Relaxed structures from a DFT study of Pt on Ru's site at the top of the slip by 1/3[-12-10] on (10-10) in Ru (P63/mmc)

They can include metastable forms and reference structures, such as a clean host or a free molecule. Learned potentials proposed many of the starting structures, and made any amorphous part.

A guest at one site (PtRu143), relaxed in r2SCAN with the slip held:
144
Lattice="5.4086 -8.5252 0 5.4086 8.5252 0 0.2704 0 21.2724" pbc="T T T"
Ru 5.408 -5.329 0.714
Ru 2.704 -1.065 0.714
Ru 5.409 -1.065 0.714
Ru 8.113 -1.066 0.714
Ru 2.704 3.197 0.714
Ru 5.409 3.196 0.714
Ru 8.113 3.198 0.714
Ru 5.408 7.46 0.714
Ru 4.056 -3.197 1.494
Ru 6.761 -3.197 1.494
Ru 1.351 1.066 1.495
Ru 4.058 1.066 1.495
Ru 6.762 1.066 1.492
Ru 9.464 1.066 1.493
Ru 4.056 5.328 1.494
Ru 6.761 5.328 1.494
Ru 4.058 -5.329 3.049
Ru 6.761 -5.328 3.05
Ru 1.352 -1.066 3.05
Ru 4.056 -1.067 3.05
Ru 6.76 -1.065 3.049
Ru 9.466 -1.065 3.049
Ru 4.056 3.198 3.05
Ru 6.76 3.196 3.049
Ru 5.412 -7.46 3.84
Ru 2.704 -3.196 3.832
Ru 5.409 -3.197 3.832
Ru 8.113 -3.198 3.832
Ru 2.704 1.066 3.828
Ru 5.405 1.066 3.841
Ru 8.114 1.066 3.831
Ru 5.409 5.328 3.832
Ru 5.407 -5.327 5.402
Ru 2.703 -1.063 5.401
Ru 5.411 -1.068 5.402
Ru 8.114 -1.066 5.4
Ru 2.703 3.194 5.401
Ru 5.411 3.2 5.402
Ru 8.114 3.197 5.4
Ru 5.407 7.458 5.402
Ru 4.057 -3.197 6.192
Ru 6.759 -3.194 6.196
Ru 1.34 1.066 6.191
Ru 4.072 1.066 6.176
Ru 6.76 1.066 6.197
Ru 9.466 1.066 6.201
Ru 4.057 5.328 6.192
Ru 6.759 5.326 6.196
Ru 4.055 -5.323 7.673
Ru 6.752 -5.298 7.672
Ru 1.344 -1.096 7.672
Ru 4.061 -1.083 7.671
Ru 6.767 -1.069 7.672
Ru 9.463 -1.071 7.673
Ru 4.061 3.214 7.671
Ru 6.767 3.2 7.672
Ru 5.388 -7.46 8.564
Ru 2.708 -3.202 8.569
Ru 5.403 -3.185 8.566
Ru 8.117 -3.192 8.569
Pt 2.701 1.066 8.574
Ru 5.435 1.066 8.567
Ru 8.114 1.066 8.558
Ru 5.403 5.316 8.566
Ru 4.325 -5.33 10.23
Ru 7.029 -5.333 10.233
Ru 1.62 -1.061 10.233
Ru 4.335 -1.092 10.239
Ru 7.028 -1.05 10.232
Ru 9.733 -1.064 10.23
Ru 4.335 3.224 10.239
Ru 7.028 3.181 10.232
Ru 5.673 -7.46 11.125
Ru 2.971 -3.201 11.124
Ru 5.685 -3.204 11.118
Ru 8.379 -3.193 11.124
Ru 2.984 1.066 11.149
Ru 5.671 1.066 11.125
Ru 8.385 1.066 11.121
Ru 5.685 5.335 11.118
Ru 5.678 -5.328 12.599
Ru 2.976 -1.071 12.6
Ru 5.68 -1.068 12.597
Ru 8.382 -1.065 12.596
Ru 2.976 3.203 12.6
Ru 5.68 3.199 12.597
Ru 8.382 3.197 12.596
Ru 5.678 7.46 12.599
Ru 4.326 -3.197 13.391
Ru 7.032 -3.198 13.394
Ru 1.623 1.066 13.391
Ru 4.326 1.066 13.393
Ru 7.03 1.066 13.392
Ru 9.735 1.066 13.393
Ru 4.326 5.329 13.391
Ru 7.032 5.329 13.394
Ru 4.327 -5.329 14.964
Ru 7.03 -5.329 14.965
Ru 1.622 -1.065 14.965
Ru 4.327 -1.065 14.965
Ru 7.032 -1.065 14.965
Ru 9.735 -1.065 14.964
Ru 4.327 3.197 14.965
Ru 7.032 3.196 14.965
Ru 5.678 -7.46 15.748
Ru 2.975 -3.197 15.746
Ru 5.679 -3.197 15.746
Ru 8.383 -3.197 15.746
Ru 2.974 1.066 15.748
Ru 5.681 1.066 15.749
Ru 8.383 1.066 15.747
Ru 5.679 5.328 15.746
Ru 5.678 -5.328 17.3
Ru 2.975 -1.066 17.301
Ru 5.679 -1.066 17.301
Ru 8.383 -1.066 17.301
Ru 2.975 3.197 17.301
Ru 5.679 3.198 17.301
Ru 8.383 3.197 17.301
Ru 5.678 7.459 17.3
Ru 4.327 -3.197 18.081
Ru 7.031 -3.197 18.081
Ru 1.622 1.066 18.081
Ru 4.327 1.066 18.081
Ru 7.031 1.066 18.081
Ru 9.736 1.066 18.082
Ru 4.327 5.328 18.081
Ru 7.031 5.328 18.081
Ru 4.327 -5.328 19.647
Ru 7.031 -5.328 19.647
Ru 1.623 -1.065 19.647
Ru 4.327 -1.065 19.647
Ru 7.031 -1.066 19.647
Ru 9.736 -1.066 19.647
Ru 4.327 3.197 19.647
Ru 7.031 3.197 19.647
Ru 5.68 -7.46 20.421
Ru 2.975 -3.197 20.421
Ru 5.679 -3.197 20.421
Ru 8.383 -3.197 20.421
Ru 2.975 1.066 20.422
Ru 5.678 1.066 20.422
Ru 8.384 1.066 20.423
Ru 5.679 5.328 20.421

A guest at one site (PtRu143), relaxed in r2SCAN with the slip held:
144
Lattice="5.4086 -8.5252 0 5.4086 8.5252 0 0.2704 0 21.2724" pbc="T T T"
Ru 5.408 -5.328 0.713
Ru 2.704 -1.066 0.712
Ru 5.409 -1.065 0.712
Ru 8.112 -1.065 0.712
Ru 2.705 3.197 0.713
Ru 5.411 3.197 0.71
Ru 8.111 3.197 0.711
Ru 5.409 7.459 0.712
Ru 4.056 -3.198 1.495
Ru 6.76 -3.197 1.492
Ru 1.352 1.066 1.492
Ru 4.058 1.067 1.495
Ru 6.761 1.067 1.494
Ru 9.464 1.067 1.495
Ru 4.058 5.326 1.495
Ru 6.761 5.326 1.494
Ru 6.761 -5.328 3.049
Ru 1.352 -1.065 3.047
Ru 4.057 -1.066 3.049
Ru 6.761 -1.066 3.047
Ru 9.465 -1.066 3.049
Ru 6.761 3.197 3.048
Ru 4.063 -5.328 3.057
Ru 4.048 3.197 3.06
Ru 5.408 -7.462 3.829
Ru 2.705 -3.197 3.831
Ru 5.408 -3.195 3.829
Ru 8.113 -3.194 3.829
Ru 2.704 1.062 3.829
Ru 5.408 1.065 3.832
Ru 8.114 1.066 3.831
Ru 5.408 5.328 3.832
Ru 5.397 -5.328 5.386
Ru 2.706 -1.067 5.397
Ru 5.406 -1.065 5.398
Ru 8.114 -1.064 5.397
Ru 2.718 3.197 5.381
Ru 5.41 3.197 5.405
Ru 8.111 3.197 5.404
Ru 5.406 7.459 5.398
Ru 4.057 -3.198 6.196
Ru 6.761 -3.17 6.185
Ru 1.353 1.038 6.185
Ru 4.056 1.065 6.193
Ru 6.76 1.068 6.194
Ru 9.465 1.066 6.196
Ru 4.056 5.328 6.193
Ru 6.76 5.326 6.194
Ru 4.05 -5.328 7.685
Pt 6.759 -5.328 7.711
Ru 1.354 -1.073 7.669
Ru 4.057 -1.065 7.672
Ru 6.762 -1.058 7.669
Ru 9.465 -1.067 7.672
Ru 4.061 3.197 7.682
Ru 6.76 3.197 7.674
Ru 5.393 -7.511 8.577
Ru 2.702 -3.196 8.56
Ru 5.393 -3.145 8.577
Ru 8.129 -3.148 8.579
Ru 2.721 1.016 8.579
Ru 5.41 1.065 8.562
Ru 8.11 1.065 8.56
Ru 5.41 5.329 8.562
Ru 4.329 -5.328 10.238
Ru 1.619 -1.07 10.23
Ru 4.328 -1.07 10.227
Ru 7.027 -1.061 10.23
Ru 9.736 -1.062 10.227
Ru 4.323 3.197 10.237
Ru 7.033 3.197 10.229
Ru 7.037 -5.328 10.292
Ru 5.678 -7.456 11.126
Ru 2.975 -3.198 11.121
Ru 5.678 -3.201 11.126
Ru 8.385 -3.197 11.128
Ru 2.977 1.066 11.128
Ru 5.677 1.066 11.122
Ru 8.384 1.067 11.121
Ru 5.677 5.327 11.122
Ru 5.677 -5.328 12.601
Ru 2.974 -1.067 12.595
Ru 5.678 -1.066 12.596
Ru 8.383 -1.065 12.595
Ru 2.978 3.197 12.594
Ru 5.68 3.197 12.598
Ru 8.384 3.197 12.598
Ru 5.678 7.46 12.596
Ru 4.326 -3.196 13.393
Ru 7.032 -3.195 13.394
Ru 1.623 1.063 13.394
Ru 4.328 1.066 13.393
Ru 7.031 1.065 13.39
Ru 9.734 1.065 13.393
Ru 4.328 5.328 13.393
Ru 7.031 5.328 13.39
Ru 4.325 -5.328 14.968
Ru 7.031 -5.328 14.966
Ru 1.622 -1.066 14.964
Ru 4.327 -1.066 14.964
Ru 7.031 -1.065 14.964
Ru 9.735 -1.065 14.964
Ru 4.329 3.197 14.969
Ru 7.031 3.197 14.965
Ru 5.679 -7.46 15.747
Ru 2.974 -3.196 15.747
Ru 5.679 -3.197 15.747
Ru 8.383 -3.197 15.747
Ru 2.975 1.066 15.747
Ru 5.68 1.065 15.747
Ru 8.383 1.065 15.747
Ru 5.68 5.329 15.747
Ru 5.679 -5.328 17.3
Ru 2.974 -1.066 17.3
Ru 5.679 -1.066 17.3
Ru 8.383 -1.066 17.3
Ru 2.975 3.197 17.3
Ru 5.679 3.197 17.299
Ru 8.383 3.197 17.3
Ru 5.679 7.46 17.3
Ru 4.326 -3.197 18.081
Ru 7.031 -3.197 18.081
Ru 1.623 1.066 18.081
Ru 4.327 1.066 18.08
Ru 7.031 1.066 18.081
Ru 9.735 1.066 18.081
Ru 4.327 5.328 18.08
Ru 7.031 5.328 18.081
Ru 4.328 -5.328 19.647
Ru 7.031 -5.328 19.648
Ru 1.623 -1.065 19.646
Ru 4.327 -1.066 19.646
Ru 7.031 -1.066 19.646
Ru 9.735 -1.066 19.646
Ru 4.326 3.197 19.647
Ru 7.031 3.197 19.649
Ru 5.679 -7.46 20.42
Ru 2.976 -3.197 20.42
Ru 5.679 -3.197 20.42
Ru 8.384 -3.197 20.421
Ru 2.975 1.065 20.421
Ru 5.678 1.065 20.42
Ru 8.384 1.065 20.42
Ru 5.678 5.329 20.42

A guest at one site (PtRu143), relaxed in r2SCAN with the slip held:
144
Lattice="5.4086 -8.5252 0 5.4086 8.5252 0 0.2704 0 21.2724" pbc="T T T"
Ru 5.409 -5.327 0.713
Ru 2.704 -1.066 0.714
Ru 5.408 -1.065 0.713
Ru 8.113 -1.065 0.713
Ru 2.704 3.198 0.714
Ru 5.408 3.196 0.713
Ru 8.113 3.196 0.713
Ru 5.409 7.459 0.713
Ru 4.057 -3.197 1.494
Ru 6.761 -3.198 1.494
Ru 1.352 1.066 1.492
Ru 4.054 1.066 1.502
Ru 6.761 1.066 1.494
Ru 9.467 1.066 1.502
Ru 4.057 5.328 1.494
Ru 6.761 5.329 1.494
Ru 4.055 -5.325 3.047
Ru 6.761 -5.327 3.047
Ru 1.352 -1.067 3.047
Ru 4.058 -1.068 3.047
Ru 6.761 -1.066 3.047
Ru 9.464 -1.069 3.047
Ru 4.058 3.199 3.047
Ru 6.761 3.198 3.047
Ru 5.395 -7.46 3.816
Ru 2.707 -3.2 3.829
Ru 5.406 -3.194 3.83
Ru 8.116 -3.194 3.829
Ru 2.717 1.066 3.818
Ru 5.408 1.066 3.834
Ru 8.115 1.066 3.834
Ru 5.406 5.325 3.83
Ru 5.397 -5.3 5.398
Ru 2.716 -1.095 5.398
Ru 5.409 -1.067 5.406
Ru 8.112 -1.067 5.406
Ru 2.716 3.226 5.398
Ru 5.409 3.198 5.406
Ru 8.112 3.198 5.406
Ru 5.397 7.431 5.398
Ru 4.056 -3.197 6.198
Ru 6.76 -3.189 6.196
Pt 1.353 1.066 6.184
Ru 4.073 1.066 6.198
Ru 6.761 1.066 6.2
Ru 9.449 1.066 6.199
Ru 4.056 5.328 6.198
Ru 6.76 5.32 6.196
Ru 4.055 -5.328 7.678
Ru 6.762 -5.296 7.689
Ru 1.353 -1.097 7.689
Ru 4.056 -1.067 7.677
Ru 6.761 -1.065 7.678
Ru 9.464 -1.066 7.678
Ru 4.056 3.198 7.677
Ru 6.761 3.197 7.678
Ru 5.423 -7.46 8.585
Ru 2.697 -3.197 8.57
Ru 5.409 -3.196 8.566
Ru 8.106 -3.196 8.57
Ru 2.698 1.066 8.583
Ru 5.412 1.066 8.566
Ru 8.113 1.066 8.568
Ru 5.409 5.327 8.566
Ru 4.326 -5.325 10.235
Ru 7.031 -5.328 10.239
Ru 1.623 -1.066 10.239
Ru 4.327 -1.068 10.234
Ru 7.032 -1.068 10.233
Ru 9.734 -1.068 10.235
Ru 4.327 3.199 10.234
Ru 7.032 3.199 10.233
Ru 5.672 -7.46 11.125
Ru 2.976 -3.198 11.124
Ru 5.68 -3.197 11.124
Ru 8.385 -3.195 11.124
Ru 2.978 1.066 11.117
Ru 5.679 1.066 11.121
Ru 8.381 1.066 11.122
Ru 5.68 5.329 11.124
Ru 5.679 -5.329 12.597
Ru 2.975 -1.064 12.594
Ru 5.679 -1.065 12.596
Ru 8.384 -1.065 12.598
Ru 2.975 3.195 12.594
Ru 5.679 3.196 12.596
Ru 8.384 3.196 12.598
Ru 5.679 7.461 12.597
Ru 4.327 -3.197 13.392
Ru 7.031 -3.197 13.392
Ru 1.622 1.066 13.392
Ru 4.328 1.066 13.393
Ru 7.031 1.066 13.392
Ru 9.734 1.066 13.393
Ru 4.327 5.328 13.392
Ru 7.031 5.328 13.392
Ru 4.326 -5.328 14.965
Ru 7.031 -5.328 14.964
Ru 1.623 -1.066 14.964
Ru 4.327 -1.066 14.964
Ru 7.031 -1.066 14.965
Ru 9.735 -1.066 14.965
Ru 4.327 3.197 14.964
Ru 7.031 3.198 14.965
Ru 5.679 -7.46 15.745
Ru 2.975 -3.197 15.746
Ru 5.679 -3.197 15.746
Ru 8.383 -3.197 15.746
Ru 2.975 1.066 15.746
Ru 5.679 1.066 15.745
Ru 8.383 1.066 15.746
Ru 5.679 5.328 15.746
Ru 5.679 -5.328 17.299
Ru 2.975 -1.066 17.3
Ru 5.679 -1.066 17.299
Ru 8.383 -1.066 17.299
Ru 2.975 3.197 17.3
Ru 5.679 3.197 17.299
Ru 8.383 3.197 17.299
Ru 5.679 7.46 17.299
Ru 4.327 -3.197 18.08
Ru 7.031 -3.197 18.081
Ru 1.622 1.066 18.081
Ru 4.326 1.066 18.08
Ru 7.031 1.066 18.082
Ru 9.736 1.066 18.08
Ru 4.327 5.328 18.08
Ru 7.031 5.329 18.081
Ru 4.327 -5.329 19.646
Ru 7.031 -5.329 19.646
Ru 1.623 -1.065 19.646
Ru 4.327 -1.065 19.646
Ru 7.031 -1.067 19.646
Ru 9.735 -1.065 19.646
Ru 4.327 3.196 19.646
Ru 7.031 3.198 19.646
Ru 5.678 -7.46 20.421
Ru 2.975 -3.197 20.419
Ru 5.679 -3.197 20.419
Ru 8.383 -3.197 20.419
Ru 2.975 1.066 20.421
Ru 5.681 1.066 20.417
Ru 8.381 1.066 20.417
Ru 5.679 5.328 20.419

A guest at one site (PtRu143), relaxed in r2SCAN with the slip held:
144
Lattice="5.4086 -8.5252 0 5.4086 8.5252 0 0.2704 0 21.2724" pbc="T T T"
Ru 5.392 -5.328 0.719
Ru 2.704 -1.073 0.715
Ru 5.409 -1.066 0.718
Ru 8.113 -1.058 0.715
Pt 2.704 3.197 0.713
Ru 5.425 3.197 0.719
Ru 8.113 3.197 0.717
Ru 5.409 7.459 0.718
Ru 4.054 -3.196 1.497
Ru 6.752 -3.169 1.503
Ru 1.343 1.038 1.503
Ru 4.065 1.038 1.503
Ru 6.763 1.065 1.497
Ru 9.463 1.065 1.497
Ru 6.763 5.329 1.497
Ru 4.065 5.356 1.503
Ru 4.056 -5.328 3.051
Ru 6.748 -5.328 3.068
Ru 1.351 -1.069 3.054
Ru 4.058 -1.069 3.054
Ru 6.759 -1.062 3.054
Ru 9.467 -1.062 3.054
Ru 4.069 3.197 3.068
Ru 6.762 3.197 3.051
Ru 5.407 -7.462 3.836
Ru 2.704 -3.196 3.838
Ru 5.407 -3.195 3.836
Ru 8.113 -3.196 3.837
Ru 2.704 1.064 3.837
Ru 5.41 1.063 3.836
Ru 8.113 1.065 3.838
Ru 5.41 5.33 3.836
Ru 5.412 -5.328 5.399
Ru 2.704 -1.065 5.408
Ru 5.409 -1.066 5.408
Ru 8.113 -1.066 5.408
Ru 2.704 3.197 5.41
Ru 5.405 3.197 5.399
Ru 8.113 3.197 5.408
Ru 5.409 7.459 5.408
Ru 4.057 -3.198 6.204
Ru 6.761 -3.196 6.203
Ru 1.352 1.065 6.203
Ru 4.056 1.065 6.203
Ru 6.76 1.066 6.204
Ru 9.466 1.067 6.204
Ru 4.056 5.329 6.203
Ru 6.76 5.327 6.204
Ru 4.056 -5.328 7.679
Ru 6.759 -5.328 7.676
Ru 1.352 -1.066 7.678
Ru 4.057 -1.066 7.678
Ru 6.76 -1.066 7.678
Ru 9.465 -1.066 7.678
Ru 4.059 3.197 7.675
Ru 6.761 3.197 7.678
Ru 5.408 -7.458 8.565
Ru 2.704 -3.196 8.566
Ru 5.408 -3.198 8.565
Ru 8.113 -3.198 8.565
Ru 2.704 1.067 8.565
Ru 5.409 1.067 8.566
Ru 8.113 1.065 8.566
Ru 5.409 5.327 8.566
Ru 4.327 -5.328 10.232
Ru 7.031 -5.328 10.231
Ru 1.623 -1.066 10.232
Ru 4.327 -1.066 10.232
Ru 7.031 -1.066 10.232
Ru 9.735 -1.066 10.232
Ru 4.326 3.197 10.232
Ru 7.031 3.197 10.231
Ru 5.679 -7.46 11.12
Ru 2.975 -3.197 11.121
Ru 5.679 -3.197 11.12
Ru 8.383 -3.197 11.121
Ru 2.975 1.066 11.121
Ru 5.679 1.066 11.12
Ru 8.383 1.066 11.121
Ru 5.679 5.328 11.12
Ru 5.679 -5.328 12.594
Ru 2.975 -1.066 12.595
Ru 5.679 -1.066 12.594
Ru 8.383 -1.066 12.595
Ru 2.975 3.197 12.595
Ru 5.679 3.197 12.594
Ru 8.383 3.197 12.596
Ru 5.679 7.459 12.594
Ru 4.327 -3.197 13.389
Ru 7.031 -3.197 13.389
Ru 1.623 1.066 13.389
Ru 4.327 1.066 13.389
Ru 7.031 1.065 13.389
Ru 9.736 1.065 13.389
Ru 4.327 5.328 13.389
Ru 7.031 5.329 13.389
Ru 4.326 -5.328 14.959
Ru 7.032 -5.328 14.962
Ru 1.622 -1.066 14.961
Ru 4.327 -1.066 14.961
Ru 7.031 -1.065 14.961
Ru 9.736 -1.065 14.961
Ru 4.326 3.197 14.962
Ru 7.033 3.197 14.959
Ru 5.678 -7.458 15.745
Ru 2.975 -3.199 15.743
Ru 5.678 -3.198 15.745
Ru 8.383 -3.196 15.742
Ru 2.975 1.065 15.742
Ru 5.68 1.067 15.745
Ru 8.383 1.068 15.743
Ru 5.68 5.327 15.745
Ru 5.684 -5.328 17.305
Ru 2.975 -1.066 17.296
Ru 5.679 -1.066 17.297
Ru 8.383 -1.065 17.296
Ru 2.975 3.197 17.297
Ru 5.674 3.197 17.305
Ru 8.383 3.197 17.297
Ru 5.679 7.46 17.297
Ru 4.327 -3.197 18.079
Ru 7.03 -3.194 18.076
Ru 1.622 1.063 18.076
Ru 4.328 1.063 18.076
Ru 7.031 1.066 18.079
Ru 9.736 1.066 18.079
Ru 4.328 5.331 18.076
Ru 7.031 5.328 18.079
Ru 4.325 -5.328 19.646
Ru 7.024 -5.328 19.628
Ru 1.622 -1.069 19.642
Ru 4.328 -1.069 19.642
Ru 7.03 -1.062 19.642
Ru 9.736 -1.062 19.642
Ru 4.334 3.197 19.628
Ru 7.033 3.197 19.646
Ru 5.678 -7.462 20.42
Ru 2.975 -3.197 20.419
Ru 5.678 -3.194 20.42
Ru 8.383 -3.169 20.408
Ru 2.975 1.038 20.408
Ru 5.68 1.063 20.42
Ru 8.383 1.065 20.419
Ru 5.68 5.331 20.42

A guest at one site (PtRu143), relaxed in r2SCAN with the slip held:
144
Lattice="5.4086 -8.5252 0 5.4086 8.5252 0 0.2704 0 21.2724" pbc="T T T"
Ru 5.396 -5.328 0.733
Ru 2.706 -1.069 0.719
Ru 5.407 -1.063 0.719
Ru 8.115 -1.063 0.719
Ru 2.716 3.197 0.732
Ru 5.408 3.197 0.716
Ru 8.113 3.197 0.716
Ru 5.407 7.457 0.719
Ru 4.055 -3.195 1.5
Ru 6.761 -3.196 1.501
Ru 1.352 1.065 1.501
Ru 4.058 1.063 1.5
Ru 6.761 1.065 1.501
Ru 9.464 1.063 1.5
Ru 4.058 5.331 1.5
Ru 6.761 5.329 1.501
Ru 4.059 -5.328 3.045
Ru 4.054 3.197 3.044
Ru 6.761 -5.328 3.056
Ru 1.352 -1.065 3.052
Ru 4.056 -1.066 3.052
Ru 6.761 -1.066 3.052
Ru 9.465 -1.066 3.052
Ru 6.761 3.197 3.053
Ru 5.409 -7.461 3.834
Ru 2.705 -3.198 3.835
Ru 5.409 -3.196 3.834
Ru 8.113 -3.196 3.835
Ru 2.704 1.065 3.835
Ru 5.408 1.066 3.835
Ru 8.114 1.067 3.835
Ru 5.408 5.327 3.835
Ru 5.408 -5.328 5.407
Ru 2.704 -1.066 5.408
Ru 5.409 -1.066 5.408
Ru 8.112 -1.065 5.408
Ru 2.705 3.197 5.407
Ru 5.411 3.197 5.409
Ru 8.11 3.197 5.41
Ru 5.409 7.459 5.408
Ru 4.056 -3.198 6.203
Ru 6.761 -3.197 6.203
Ru 1.352 1.066 6.203
Ru 4.056 1.066 6.203
Ru 6.761 1.065 6.203
Ru 9.465 1.066 6.203
Ru 4.056 5.328 6.203
Ru 6.761 5.329 6.203
Ru 4.057 -5.328 7.676
Ru 6.761 -5.328 7.675
Ru 1.352 -1.065 7.676
Ru 4.056 -1.066 7.676
Ru 6.761 -1.066 7.676
Ru 9.465 -1.066 7.676
Ru 4.056 3.197 7.675
Ru 6.76 3.197 7.675
Ru 5.409 -7.459 8.565
Ru 2.704 -3.197 8.565
Ru 5.409 -3.197 8.565
Ru 8.113 -3.197 8.565
Ru 2.704 1.066 8.565
Ru 5.408 1.065 8.564
Ru 8.113 1.065 8.565
Ru 5.408 5.329 8.564
Ru 4.327 -5.328 10.232
Ru 7.031 -5.328 10.232
Ru 1.623 -1.065 10.232
Ru 4.327 -1.066 10.231
Ru 7.031 -1.067 10.232
Ru 9.735 -1.066 10.231
Ru 4.327 3.197 10.231
Ru 7.032 3.197 10.233
Ru 5.678 -7.459 11.12
Ru 2.975 -3.196 11.119
Ru 5.678 -3.197 11.12
Ru 8.384 -3.197 11.12
Ru 2.975 1.066 11.12
Ru 5.679 1.065 11.119
Ru 8.384 1.065 11.119
Ru 5.679 5.329 11.119
Ru 5.679 -5.328 12.593
Ru 2.975 -1.066 12.592
Ru 5.679 -1.066 12.592
Ru 8.383 -1.066 12.592
Ru 2.975 3.197 12.593
Ru 5.683 3.197 12.589
Ru 8.38 3.197 12.59
Ru 5.679 7.459 12.592
Ru 4.326 -3.198 13.389
Ru 7.031 -3.197 13.387
Ru 1.623 1.066 13.387
Ru 4.327 1.067 13.389
Ru 7.031 1.067 13.388
Ru 9.735 1.067 13.389
Ru 4.327 5.327 13.389
Ru 7.031 5.327 13.388
Ru 4.332 -5.328 14.969
Ru 7.031 -5.328 14.961
Ru 1.623 -1.066 14.959
Ru 4.327 -1.066 14.961
Ru 7.031 -1.065 14.959
Ru 9.735 -1.066 14.961
Ru 4.322 3.197 14.969
Ru 7.031 3.197 14.959
Ru 5.678 -7.463 15.741
Ru 2.975 -3.197 15.743
Ru 5.678 -3.193 15.741
Ru 8.384 -3.193 15.741
Ru 2.976 1.062 15.741
Ru 5.679 1.065 15.744
Ru 8.383 1.066 15.743
Ru 5.679 5.328 15.744
Ru 5.672 -5.328 17.279
Ru 2.976 -1.069 17.295
Ru 5.678 -1.062 17.295
Ru 8.385 -1.062 17.295
Ru 2.982 3.197 17.279
Ru 5.681 3.197 17.298
Ru 8.381 3.197 17.298
Ru 5.678 7.456 17.295
Ru 4.326 -3.195 18.079
Ru 7.031 -3.168 18.068
Ru 1.623 1.037 18.068
Ru 4.328 1.063 18.079
Ru 7.031 1.066 18.079
Ru 9.735 1.063 18.079
Ru 4.328 5.331 18.079
Ru 7.031 5.328 18.079
Pt 7.031 -5.328 19.646
Ru 1.623 -1.073 19.647
Ru 4.327 -1.066 19.649
Ru 7.031 -1.058 19.647
Ru 9.735 -1.066 19.649
Ru 7.031 3.197 19.648
Ru 4.311 -5.328 19.651
Ru 4.343 3.197 19.651
Ru 5.67 -7.487 20.428
Ru 2.973 -3.196 20.421
Ru 5.67 -3.169 20.428
Ru 8.393 -3.169 20.428
Ru 2.984 1.038 20.428
Ru 5.681 1.065 20.421
Ru 8.381 1.065 20.421
Ru 5.681 5.329 20.421
